Relaxed structures from a DFT study of interstitial H in amorphous Ga-Zn oxide (Ga:Zn = 2:1)

They can include metastable forms and reference structures, such as a clean host or a free molecule. Learned potentials proposed many of the starting structures, and made any amorphous part.

A periodic cell (Ga48HO96Zn24, charge +1), relaxed in HSE06:
169
Lattice="12.7882 0 0 0 12.7882 0 0 0 12.7882" pbc="T T T"
Ga 2.295 7.686 0.036
O 12.428 1.533 0.183
Ga 5.601 3.428 0.208
O 8.896 6.239 0.213
O 5.96 5.291 0.346
Zn 5.081 9.085 0.44
O 0.977 6.455 0.562
Zn 7.122 6.934 0.623
O 6.991 2.323 0.696
O 11.142 11.905 0.695
O 3.76 0.698 0.802
O 4.039 7.461 1.003
Ga 0.028 12.703 0.981
Ga 11.832 3.11 1.167
Zn 1.992 4.729 1.226
O 1.55 9.029 1.189
O 10.881 9.052 1.233
Ga 4.233 11.776 1.284
O 5.722 10.714 1.436
O 7.961 0.066 1.487
Zn 12.566 8.153 1.53
Ga 7.486 11.057 1.507
Zn 9.936 0.215 1.742
Ga 9.523 5.733 1.83
O 4.843 3.32 1.919
O 0.716 3.486 1.9
O 10.8 4.469 2.017
O 10.491 2.011 2.061
Ga 6.954 1.392 2.314
Ga 3.958 1.767 2.32
O 7.433 7.761 2.367
Zn 9.265 8.714 2.379
Zn 6.302 4.551 2.5
O 8.206 4.594 2.511
O 3.188 11.439 2.749
O 2.592 5.74 2.766
Ga 4.025 6.872 2.786
Zn 2.463 9.524 2.797
O 0.375 12.669 2.801
O 5.372 0.652 2.891
Ga 9.454 3.252 2.948
O 8.364 10.345 2.929
O 9.922 7.018 3.087
O 5.471 5.975 3.4
O 0.072 7.388 3.383
O 2.659 1.977 3.593
O 7.961 2.165 3.633
O 3.895 8.544 3.574
O 10.207 12.349 3.626
Zn 0.809 2.994 3.716
Ga 1.821 12.033 3.813
Ga 1.319 6.186 3.985
Ga 6.861 7.089 3.951
Ga 11.858 0.062 4.136
O 1.259 10.288 4.088
Ga 11.255 7.387 4.255
Ga 8.808 11.417 4.326
O 12.266 1.793 4.564
O 10.96 9.17 4.701
Zn 5.468 12.625 4.673
O 9.831 3.557 4.813
O 0.585 4.681 4.827
O 7.454 12.616 4.857
O 7.756 5.952 5.133
Ga 12.615 9.969 5.122
Ga 4.66 9.092 5.15
O 5.504 10.747 5.171
O 2.514 6.644 5.331
Ga 8.083 1.466 5.374
Ga 3.078 1.678 5.377
O 5.971 7.817 5.42
O 2.044 0.117 5.459
Ga 9.339 5.205 5.511
O 4.899 1.543 5.625
O 10.986 6.098 5.558
O 12.342 11.782 5.578
Ga 11 2.386 5.702
O 8.621 10.511 5.914
Zn 2.545 4.891 6.033
O 9.777 1.004 6.121
O 0.181 8.739 6.413
Ga 6.865 10.806 6.431
O 2.773 3.106 6.454
Ga 12.34 5.099 6.458
Zn 10.083 9.334 6.457
Zn 6.442 6.131 6.596
O 7.347 2.569 6.689
O 3.558 9.107 6.672
Zn 1.977 7.667 6.862
Ga 5.43 2.73 6.991
O 11.738 3.4 6.99
Ga 0.873 12.664 7.012
O 5.233 4.625 7.273
O 9.049 4.969 7.347
O 1.169 5.433 7.383
Ga 10.478 12.52 7.424
O 12.045 0.748 7.529
O 9.356 7.89 7.518
O 6.451 9.483 7.642
O 6.696 12.24 7.613
O 10.913 10.717 7.683
O 4.135 11.902 7.666
H 5.702 12.216 7.683
O 1.267 11.004 7.827
Ga 3.077 10.462 7.852
Ga 8.42 3.381 8.03
Zn 5.004 8.29 8.032
O 1.971 0.99 8.131
Ga 0.08 9.52 8.077
O 11.627 5.856 8.243
Zn 2.005 2.922 8.275
Ga 7.816 8.485 8.324
Ga 9.909 6.329 8.365
O 6.734 6.966 8.388
O 4.851 1.897 8.536
Ga 11.764 2.293 8.637
O 3.709 6.977 8.556
O 1.449 8.349 8.633
Ga 3.646 0.491 8.727
O 9.828 2.426 8.771
Ga 4.398 5.299 8.864
Ga 0.409 5.276 9.041
O 9.438 12.427 8.967
O 0.313 3.434 9.35
O 11.621 8.966 9.31
O 7.308 3.687 9.399
O 3.066 4.133 9.397
Zn 7.367 11.802 9.397
O 3.744 9.703 9.501
O 8.441 9.843 9.486
Ga 10.29 10.293 9.498
Zn 7.194 5.588 9.828
Ga 2.739 8.083 9.907
Ga 9.175 1.186 9.986
Zn 6.093 2.282 10.009
O 9.043 6.297 10.001
O 11.946 1.325 10.25
O 7.356 0.837 10.393
O 5.358 5.464 10.443
O 3.736 12.576 10.449
O 0.889 6.164 10.502
Zn 12.644 8.026 10.582
O 6.317 10.802 10.756
Ga 4.496 10.915 10.758
Ga 3.247 3.513 11.112
O 10.9 10.986 11.076
O 1.979 2.234 11.35
Ga 0.15 2.433 11.317
O 3.523 7.376 11.415
O 1.476 8.778 11.351
Ga 7.66 9.589 11.43
O 4.898 2.744 11.477
Zn 11.175 0.061 11.57
Ga 9.716 7.011 11.576
O 9.384 8.778 11.592
O 9.619 1.197 11.738
O 11.504 6.968 11.809
Zn 2.676 0.537 11.943
Ga 12.752 5.666 12.03
Ga 4.587 6.025 12.063
O 12.223 3.948 12.187
O 6.516 8.318 12.18
Zn 7.844 0.993 12.367
Zn 1.737 10.339 12.422
O 3.239 4.737 12.488
O 3.806 10.576 12.506
O 1.28 12.112 12.614
Ga 10.312 10.19 12.671
O 8.438 10.697 12.781

A periodic cell (Ga48HO96Zn24, charge -1), relaxed in r2SCAN:
169
Lattice="12.7882 0 0 0 12.7882 0 0 0 12.7882" pbc="T T T"
O 12.486 1.557 0.111
O 8.481 10.606 0.095
O 8.872 6.41 0.172
Ga 2.306 7.694 0.181
O 5.981 5.384 0.426
O 7.27 2.474 0.528
Zn 5.086 9.101 0.524
O 0.957 6.464 0.609
Zn 7.108 7.062 0.639
O 11.097 11.963 0.654
O 3.656 0.724 0.805
Ga 12.782 12.732 0.959
Ga 11.89 3.129 1.104
O 4.061 7.465 1.098
Zn 1.962 4.712 1.23
O 10.906 9.068 1.238
O 1.543 9.044 1.273
O 7.868 0.137 1.384
Ga 4.362 11.877 1.413
O 5.771 10.664 1.513
Zn 9.844 0.331 1.635
Zn 12.555 8.117 1.582
Ga 7.525 11.111 1.597
Ga 9.575 5.833 1.742
O 10.844 4.55 1.846
O 0.747 3.448 1.915
O 10.526 2.082 1.959
Ga 6.798 1.628 2.141
Ga 3.991 1.757 2.323
O 5.363 2.942 2.35
Zn 6.302 4.588 2.36
O 8.243 4.724 2.432
O 7.461 7.853 2.375
Zn 9.307 8.79 2.45
O 5.365 0.39 2.639
Ga 9.459 3.334 2.807
O 2.612 5.669 2.788
O 3.177 11.436 2.761
O 0.372 12.623 2.77
Ga 4.016 6.839 2.868
Zn 2.471 9.543 2.864
O 9.988 7.06 3.055
O 8.381 10.383 3.058
O 8.015 2.206 3.435
O 5.508 5.98 3.397
O 0.151 7.389 3.422
O 10.196 12.442 3.473
O 2.706 1.949 3.609
O 3.864 8.517 3.62
Zn 0.885 2.996 3.757
Ga 1.826 12.063 3.834
Ga 6.878 7.127 3.932
Ga 11.829 0.07 4.091
Ga 1.361 6.111 4.057
O 1.303 10.304 4.184
Ga 11.312 7.38 4.265
Ga 8.886 11.528 4.399
Zn 5.54 12.38 4.371
O 12.307 1.795 4.496
O 9.869 3.648 4.681
O 10.959 9.161 4.673
O 7.446 12.658 4.69
O 0.428 4.685 4.752
Ga 8.197 1.483 5.121
O 7.745 6.021 5.146
Ga 12.613 9.953 5.14
Ga 4.557 8.997 5.239
O 2.574 6.619 5.346
O 5.17 10.753 5.278
Ga 3.102 1.661 5.427
Ga 9.34 5.257 5.438
O 6.018 7.903 5.404
O 1.949 0.157 5.475
O 4.843 1.063 5.584
Ga 11.028 2.458 5.587
O 10.981 6.156 5.597
O 12.236 11.757 5.551
O 9.822 1.102 5.941
O 9.317 11.114 6.108
Zn 3.096 5 6.268
O 2.616 3.136 6.351
Ga 12.397 5.101 6.428
O 0.128 8.687 6.444
Zn 10.121 9.402 6.468
O 7.397 2.368 6.584
Zn 6.323 6.252 6.565
O 3.506 8.971 6.785
O 11.781 3.394 6.936
Zn 1.886 7.563 6.924
Ga 5.547 11.117 7.032
Ga 0.772 12.68 7.003
Ga 5.9 1.339 7.068
O 4.835 5.183 7.175
Ga 10.348 12.323 7.209
O 9.06 4.984 7.27
O 1.231 5.535 7.376
O 9.255 7.974 7.437
O 11.92 0.69 7.479
O 6.603 12.483 7.58
O 6.19 9.598 7.803
O 1.095 11.04 7.83
O 3.907 11.611 7.782
Ga 8.376 3.385 7.889
O 11.04 10.594 7.933
O 1.931 0.969 8.137
Ga 12.665 9.537 8.093
Ga 2.735 10.164 8.051
Zn 2.105 2.921 8.24
O 11.622 5.829 8.197
Ga 7.698 8.625 8.226
Ga 9.912 6.396 8.263
Zn 4.888 8.23 8.284
O 6.676 7.083 8.408
O 4.774 1.689 8.478
Ga 11.747 2.274 8.545
O 1.504 8.666 8.649
Ga 3.526 0.338 8.78
O 9.809 2.566 8.776
O 3.489 6.997 8.773
O 9.352 12.508 8.797
Ga 4.348 5.368 8.946
O 7.026 3.797 8.994
Ga 0.412 5.293 9.018
O 0.347 3.441 9.295
O 11.517 8.614 9.318
Zn 7.427 11.893 9.283
O 8.377 9.919 9.416
O 3.156 4.051 9.458
Ga 10.263 9.992 9.644
O 3.729 9.629 9.679
Zn 6.031 2.336 9.843
Zn 7.196 5.602 9.772
Ga 9.202 1.204 9.876
O 9.06 6.311 9.915
Ga 2.599 8.047 10.07
O 11.997 1.34 10.182
O 7.356 0.963 10.288
O 5.361 5.581 10.504
O 0.892 6.261 10.458
O 3.672 12.502 10.501
Zn 12.565 8.114 10.764
Ga 4.522 10.885 10.84
O 6.362 10.941 10.773
O 11.02 10.9 11.061
Ga 0.237 2.454 11.218
Ga 3.404 3.457 11.203
O 2.071 2.208 11.312
Zn 11.263 0.011 11.424
H 7.742 4.301 11.352
O 9.444 8.859 11.4
Ga 7.651 9.667 11.424
O 5.141 2.893 11.466
Ga 9.706 7.053 11.482
O 1.412 8.789 11.457
O 9.648 1.038 11.628
O 3.48 7.387 11.554
O 11.472 6.946 11.905
Zn 2.611 0.488 11.979
Ga 0.008 5.696 12.009
O 12.334 3.962 12.125
Ga 4.549 6.021 12.16
O 6.499 8.403 12.157
Zn 7.853 0.96 12.267
Ga 6.575 3.82 12.275
O 3.205 4.733 12.527
Zn 1.811 10.35 12.535
O 1.177 12.077 12.537
O 3.839 10.593 12.596
Ga 10.369 10.262 12.717

A periodic cell (Ga48HO96Zn24, charge -1), relaxed in HSE06:
169
Lattice="12.7882 0 0 0 12.7882 0 0 0 12.7882" pbc="T T T"
O 12.483 1.551 0.112
O 8.479 10.606 0.1
O 8.873 6.408 0.172
Ga 2.3 7.687 0.176
O 5.97 5.386 0.42
O 7.246 2.471 0.528
Zn 5.084 9.109 0.513
O 0.955 6.457 0.593
Zn 7.11 7.06 0.637
O 11.101 11.967 0.657
O 3.67 0.724 0.812
Ga 12.784 12.731 0.963
Ga 11.882 3.126 1.1
O 4.048 7.484 1.101
Zn 1.955 4.724 1.236
O 10.906 9.081 1.233
O 1.544 9.038 1.267
O 7.871 0.139 1.383
Ga 4.364 11.879 1.422
O 5.774 10.674 1.507
Zn 12.556 8.135 1.594
Ga 7.525 11.118 1.596
Zn 9.849 0.329 1.65
Ga 9.566 5.828 1.742
O 10.828 4.543 1.836
O 0.736 3.452 1.907
O 10.52 2.086 1.955
Ga 6.801 1.625 2.144
Ga 4 1.749 2.332
O 5.368 2.932 2.363
Zn 6.294 4.584 2.365
O 8.239 4.718 2.432
O 7.466 7.845 2.381
Zn 9.304 8.791 2.441
O 5.371 0.387 2.644
Ga 9.457 3.334 2.804
O 2.607 5.685 2.791
O 3.171 11.441 2.76
O 0.373 12.627 2.772
Ga 4.013 6.849 2.861
Zn 2.474 9.546 2.859
O 9.997 7.061 3.038
O 8.385 10.394 3.053
O 8.019 2.2 3.435
O 5.503 5.989 3.385
O 0.144 7.382 3.426
O 10.205 12.441 3.483
O 2.717 1.963 3.608
O 3.85 8.511 3.635
Zn 0.877 2.998 3.748
Ga 1.818 12.054 3.835
Ga 6.876 7.12 3.931
Ga 11.836 0.068 4.097
Ga 1.359 6.116 4.063
O 1.29 10.3 4.167
Ga 11.305 7.371 4.261
Ga 8.892 11.53 4.399
Zn 5.552 12.383 4.383
O 12.299 1.795 4.493
O 9.864 3.646 4.677
O 10.973 9.145 4.691
O 7.457 12.659 4.695
O 0.433 4.689 4.752
Ga 8.202 1.483 5.121
O 7.748 6.019 5.141
Ga 12.619 9.95 5.144
Ga 4.563 8.996 5.24
O 5.172 10.749 5.283
Ga 3.103 1.661 5.421
Ga 9.337 5.249 5.438
O 2.559 6.615 5.358
O 6.017 7.898 5.395
O 1.949 0.16 5.466
O 12.256 11.754 5.544
O 4.838 1.062 5.588
Ga 11.025 2.458 5.581
O 10.978 6.143 5.585
O 9.824 1.107 5.94
O 9.338 11.118 6.1
O 2.626 3.134 6.348
Zn 3.103 4.997 6.262
Ga 12.392 5.094 6.422
O 0.143 8.709 6.46
Zn 10.129 9.403 6.479
O 7.397 2.357 6.585
Zn 6.327 6.254 6.565
O 3.52 8.974 6.79
O 11.773 3.391 6.929
Zn 1.882 7.564 6.936
Ga 5.546 11.107 7.035
Ga 0.778 12.681 7.002
Ga 5.901 1.329 7.064
O 4.83 5.196 7.183
Ga 10.347 12.325 7.213
O 9.049 4.977 7.266
O 1.209 5.536 7.38
O 9.258 7.973 7.447
O 11.923 0.686 7.474
O 6.597 12.475 7.576
O 6.205 9.596 7.797
O 1.108 11.049 7.837
O 3.912 11.605 7.787
Ga 8.376 3.376 7.885
O 11.043 10.601 7.936
O 1.942 0.967 8.128
Ga 12.679 9.559 8.103
Ga 2.743 10.162 8.051
Zn 2.099 2.921 8.233
O 11.602 5.824 8.192
Ga 7.705 8.625 8.234
Ga 9.895 6.385 8.264
Zn 4.897 8.231 8.284
O 6.68 7.088 8.407
O 4.784 1.673 8.475
Ga 11.744 2.268 8.541
O 1.519 8.683 8.66
Ga 3.53 0.333 8.776
O 9.807 2.559 8.767
O 3.492 7.006 8.785
O 9.351 12.515 8.794
Ga 4.335 5.372 8.948
O 7.038 3.789 8.995
Ga 0.385 5.283 9.012
O 0.338 3.434 9.283
O 11.542 8.65 9.328
Zn 7.43 11.896 9.279
O 8.387 9.911 9.422
O 3.158 4.046 9.456
Ga 10.269 10 9.646
O 3.745 9.639 9.682
Zn 6.029 2.335 9.843
Zn 7.193 5.595 9.768
Ga 9.197 1.208 9.871
O 9.057 6.314 9.918
Ga 2.626 8.073 10.077
O 11.996 1.341 10.178
O 7.36 0.965 10.285
O 5.355 5.58 10.496
O 0.86 6.236 10.457
O 3.673 12.504 10.497
Zn 12.584 8.078 10.75
Ga 4.532 10.897 10.84
O 6.368 10.937 10.768
O 10.997 10.913 11.066
Ga 0.23 2.447 11.222
Ga 3.393 3.456 11.2
O 2.062 2.21 11.318
Zn 11.255 0.022 11.434
H 7.74 4.288 11.359
O 9.438 8.858 11.408
Ga 7.656 9.67 11.429
O 5.132 2.901 11.458
Ga 9.701 7.056 11.485
O 1.424 8.781 11.456
O 9.646 1.057 11.617
O 3.479 7.376 11.559
O 11.464 6.941 11.897
Zn 2.616 0.49 11.985
Ga 12.776 5.686 12.011
O 12.325 3.953 12.123
Ga 4.542 6.006 12.147
O 6.505 8.411 12.163
Zn 7.86 0.975 12.266
Ga 6.559 3.819 12.278
O 3.204 4.726 12.525
Zn 1.818 10.348 12.533
O 3.847 10.601 12.589
O 1.185 12.076 12.554
Ga 10.364 10.27 12.718

A periodic cell (Ga48HO96Zn24, charge -1), relaxed in r2SCAN:
169
Lattice="12.7882 0 0 0 12.7882 0 0 0 12.7882" pbc="T T T"
Ga 10.532 10.225 0.027
O 12.427 1.526 0.118
Ga 5.731 3.302 0.116
O 8.892 6.406 0.138
Ga 2.36 7.655 0.146
O 6.019 5.208 0.293
O 6.987 2 0.397
Zn 5.106 9.101 0.545
O 0.97 6.459 0.591
Zn 7.08 6.921 0.606
O 8.673 10.122 0.593
O 11.189 11.92 0.684
O 3.727 0.71 0.759
Ga 0.074 12.722 0.953
Ga 11.872 3.115 1.122
O 4.118 7.403 1.069
Zn 1.982 4.708 1.236
O 1.673 9.036 1.246
O 11.074 8.989 1.256
Ga 4.383 11.838 1.344
O 7.994 12.635 1.462
Zn 9.909 0.277 1.603
Zn 12.706 8.084 1.597
Ga 9.591 5.844 1.716
O 5.731 10.595 1.728
Ga 7.516 10.888 1.844
O 10.463 2.075 1.933
O 5.007 3.242 1.854
O 0.748 3.435 1.893
O 10.846 4.548 1.889
Ga 7.029 1.288 2.111
Ga 3.992 1.767 2.263
O 8.237 4.702 2.343
O 7.414 7.806 2.303
Zn 9.304 8.781 2.334
Zn 6.34 4.567 2.449
O 5.406 0.531 2.656
O 3.206 11.491 2.737
Ga 9.452 3.35 2.801
O 2.597 5.682 2.796
Zn 2.538 9.582 2.849
O 0.412 12.65 2.773
Ga 4.024 6.826 2.851
O 9.952 7.068 3.043
O 8.35 10.203 3.334
O 7.914 2.277 3.395
O 5.502 5.949 3.416
O 0.158 7.394 3.451
O 10.247 12.372 3.458
O 2.746 2.003 3.57
O 3.879 8.499 3.609
Zn 0.894 3.018 3.75
Ga 1.855 12.071 3.834
Ga 6.871 7.152 3.9
Ga 11.857 0.065 4.092
Ga 1.365 6.127 4.086
Ga 11.288 7.408 4.24
O 1.344 10.309 4.172
Ga 8.934 11.525 4.447
Zn 5.557 12.428 4.371
O 12.289 1.816 4.458
O 7.497 12.71 4.536
O 9.814 3.646 4.67
O 11.007 9.177 4.714
O 0.422 4.692 4.75
Ga 8.184 1.528 5.112
O 7.73 6.021 5.105
Ga 4.564 9.037 5.221
Ga 12.67 9.951 5.16
O 5.117 10.809 5.232
Ga 3.115 1.696 5.386
Ga 9.323 5.273 5.439
O 2.571 6.638 5.375
O 6.005 7.913 5.359
O 1.969 0.197 5.456
O 4.873 1.175 5.512
Ga 11.019 2.473 5.561
O 10.966 6.163 5.567
O 12.292 11.77 5.557
O 9.814 1.121 5.905
O 9.345 11.157 6.163
O 2.584 3.159 6.302
Zn 3.092 5.01 6.255
Ga 12.377 5.121 6.422
Zn 6.306 6.298 6.534
O 0.177 8.72 6.492
Zn 10.164 9.435 6.496
O 7.401 2.456 6.572
O 3.504 9.028 6.769
O 11.726 3.42 6.922
Ga 5.893 1.417 7.03
Zn 1.917 7.6 6.965
Ga 5.526 11.177 6.994
Ga 0.799 12.706 7
O 4.848 5.177 7.153
Ga 10.39 12.345 7.237
O 9.025 5.014 7.269
O 6.665 12.552 7.312
O 1.209 5.52 7.383
O 9.27 8.007 7.45
O 11.938 0.727 7.468
O 6.207 9.609 7.613
O 3.885 11.699 7.705
Ga 8.373 3.416 7.929
O 1.119 11.086 7.855
O 11.066 10.625 7.974
O 1.936 1 8.144
Ga 12.689 9.586 8.135
Ga 2.773 10.225 8.071
Zn 2.017 2.942 8.168
O 11.602 5.851 8.187
Zn 4.904 8.303 8.243
Ga 7.705 8.714 8.192
Ga 9.892 6.418 8.259
O 4.789 1.751 8.446
O 6.676 7.158 8.367
Ga 11.676 2.285 8.543
O 3.496 7.055 8.725
O 1.542 8.732 8.696
Ga 3.554 0.389 8.778
O 9.781 2.597 8.833
O 9.402 12.59 8.791
Ga 4.297 5.404 8.897
Ga 0.376 5.279 9.018
Zn 7.499 11.942 9.027
O 7.128 3.827 9.159
O 0.275 3.418 9.293
O 11.535 8.648 9.349
O 8.343 10.058 9.315
O 3.043 4.119 9.377
H 5.83 11.336 9.463
Zn 7.151 5.706 9.692
O 3.838 9.692 9.68
Ga 10.219 9.987 9.676
Ga 9.156 1.229 9.946
Zn 6.025 2.395 9.875
O 9.038 6.294 9.908
O 7.29 0.941 10.098
Ga 2.721 8.163 10.071
O 11.809 1.366 10.225
O 5.347 5.544 10.419
O 0.857 6.199 10.482
O 3.714 12.574 10.501
Zn 12.647 8.079 10.725
Ga 4.856 11.084 10.768
Ga 3.202 3.504 11.099
O 10.983 10.879 11.116
Ga 0.121 2.443 11.223
O 1.945 2.212 11.308
O 9.38 8.88 11.298
O 4.88 2.78 11.387
Ga 9.698 7.077 11.444
Zn 11.157 0 11.474
O 3.523 7.341 11.517
O 1.482 8.783 11.456
O 9.409 0.789 11.702
O 6.684 11.235 11.709
Ga 7.717 9.672 11.768
Zn 2.645 0.524 11.942
O 11.459 6.973 11.866
Ga 12.741 5.688 12.027
Zn 7.529 0.312 12.072
O 12.249 3.957 12.149
Ga 4.6 5.967 12.089
O 6.489 8.349 12.179
O 3.203 4.719 12.492
Zn 1.968 10.357 12.484
O 3.987 10.647 12.536
O 1.268 12.069 12.558

A periodic cell (Ga48HO96Zn24, charge -1), relaxed in HSE06:
169
Lattice="12.7882 0 0 0 12.7882 0 0 0 12.7882" pbc="T T T"
O 12.431 1.533 0.122
Ga 5.73 3.303 0.119
O 8.886 6.413 0.138
Ga 10.534 10.254 0.052
Ga 2.354 7.651 0.15
O 6.001 5.207 0.289
O 6.979 1.998 0.398
O 0.96 6.458 0.577
Zn 7.072 6.913 0.616
Zn 5.093 9.106 0.552
O 8.678 10.124 0.6
O 11.194 11.938 0.687
O 3.731 0.705 0.77
Ga 0.079 12.734 0.956
Ga 11.865 3.122 1.116
O 4.093 7.428 1.087
Zn 1.972 4.723 1.238
O 1.671 9.035 1.246
O 11.076 9.004 1.252
Ga 4.379 11.836 1.349
O 7.998 12.639 1.464
Zn 9.912 0.286 1.62
Zn 12.707 8.096 1.608
Ga 9.575 5.844 1.715
O 5.74 10.61 1.72
Ga 7.521 10.898 1.85
O 10.461 2.086 1.929
O 5.019 3.228 1.857
O 0.734 3.448 1.889
O 10.824 4.547 1.87
Ga 7.027 1.288 2.107
Ga 4.001 1.759 2.27
O 8.226 4.699 2.339
O 7.422 7.794 2.316
Zn 9.302 8.781 2.336
Zn 6.328 4.559 2.469
O 5.412 0.532 2.663
O 3.203 11.491 2.74
Ga 9.448 3.354 2.792
O 2.59 5.694 2.799
O 0.417 12.659 2.773
Ga 4.014 6.836 2.856
Zn 2.539 9.581 2.853
O 9.964 7.069 3.028
O 8.359 10.217 3.331
O 7.917 2.272 3.389
O 5.494 5.959 3.409
O 0.149 7.385 3.453
O 10.261 12.373 3.465
O 2.757 2.015 3.569
O 3.867 8.497 3.634
Zn 0.888 3.021 3.74
Ga 1.849 12.062 3.835
Ga 6.869 7.145 3.905
Ga 11.868 0.067 4.098
Ga 1.359 6.128 4.089
Ga 11.283 7.4 4.24
O 1.324 10.309 4.153
Ga 8.946 11.532 4.449
Zn 5.572 12.431 4.386
O 12.287 1.818 4.455
O 7.512 12.713 4.54
O 9.81 3.647 4.66
O 11.021 9.161 4.734
O 0.425 4.694 4.752
Ga 8.192 1.532 5.108
O 7.729 6.013 5.101
Ga 4.572 9.038 5.232
Ga 12.672 9.952 5.166
O 5.119 10.808 5.242
O 1.972 0.198 5.448
Ga 3.116 1.695 5.38
Ga 9.32 5.266 5.437
O 2.554 6.631 5.381
O 6.008 7.91 5.357
O 4.871 1.174 5.516
Ga 11.018 2.479 5.55
O 10.963 6.148 5.555
O 12.311 11.771 5.552
O 9.819 1.131 5.897
Zn 3.096 5.006 6.248
O 9.373 11.165 6.155
O 2.593 3.155 6.299
Ga 12.374 5.113 6.418
Zn 6.307 6.299 6.536
O 0.195 8.743 6.507
Zn 10.171 9.437 6.513
O 7.404 2.443 6.571
O 3.513 9.028 6.778
O 11.72 3.417 6.915
Ga 5.896 1.407 7.026
Zn 1.918 7.606 6.97
Ga 5.521 11.166 7.005
Ga 0.813 12.707 7.004
O 4.84 5.188 7.157
Ga 10.406 12.344 7.24
O 9.017 5.003 7.261
O 6.656 12.543 7.307
O 1.193 5.517 7.387
O 9.272 7.992 7.443
O 11.949 0.727 7.463
O 6.209 9.6 7.608
O 3.887 11.688 7.716
Ga 8.373 3.407 7.924
O 1.132 11.094 7.867
O 11.079 10.632 7.975
O 1.952 0.998 8.137
Ga 12.702 9.605 8.145
Ga 2.778 10.218 8.079
Zn 2.018 2.942 8.163
O 11.588 5.846 8.177
Ga 7.712 8.711 8.175
Ga 9.879 6.402 8.254
Zn 4.91 8.306 8.265
O 4.8 1.734 8.445
O 6.683 7.16 8.367
Ga 11.675 2.28 8.54
O 3.496 7.058 8.74
O 1.553 8.744 8.709
Ga 3.562 0.382 8.779
O 9.783 2.6 8.83
O 9.419 12.61 8.783
Ga 4.285 5.404 8.896
Ga 0.353 5.271 9.011
Zn 7.524 11.941 9.005
O 7.133 3.816 9.153
O 8.376 10.07 9.242
O 0.268 3.414 9.283
O 3.05 4.109 9.38
O 11.554 8.679 9.359
H 5.821 11.329 9.455
Zn 7.152 5.694 9.682
O 3.848 9.688 9.689
Ga 10.217 9.986 9.676
Ga 9.156 1.238 9.938
Zn 6.025 2.388 9.875
O 9.043 6.275 9.907
O 7.298 0.939 10.09
Ga 2.732 8.168 10.082
O 11.816 1.367 10.222
O 5.344 5.542 10.406
O 0.827 6.184 10.477
O 3.716 12.572 10.502
Zn 12.655 8.063 10.721
Ga 4.859 11.087 10.769
Ga 3.199 3.495 11.099
O 10.949 10.875 11.132
Ga 0.118 2.441 11.226
O 1.94 2.21 11.309
O 9.325 8.869 11.26
O 4.883 2.79 11.389
Ga 9.682 7.079 11.438
Zn 11.149 0.002 11.466
O 3.52 7.328 11.528
O 1.491 8.776 11.46
O 9.411 0.804 11.689
O 6.692 11.225 11.694
Ga 7.705 9.662 11.803
Zn 2.646 0.521 11.946
O 11.442 6.974 11.855
Ga 12.718 5.689 12.024
Zn 7.537 0.32 12.061
O 12.245 3.955 12.144
Ga 4.592 5.946 12.068
O 6.479 8.348 12.206
O 3.2 4.709 12.488
Zn 1.969 10.356 12.489
O 3.988 10.655 12.541
O 1.268 12.069 12.568
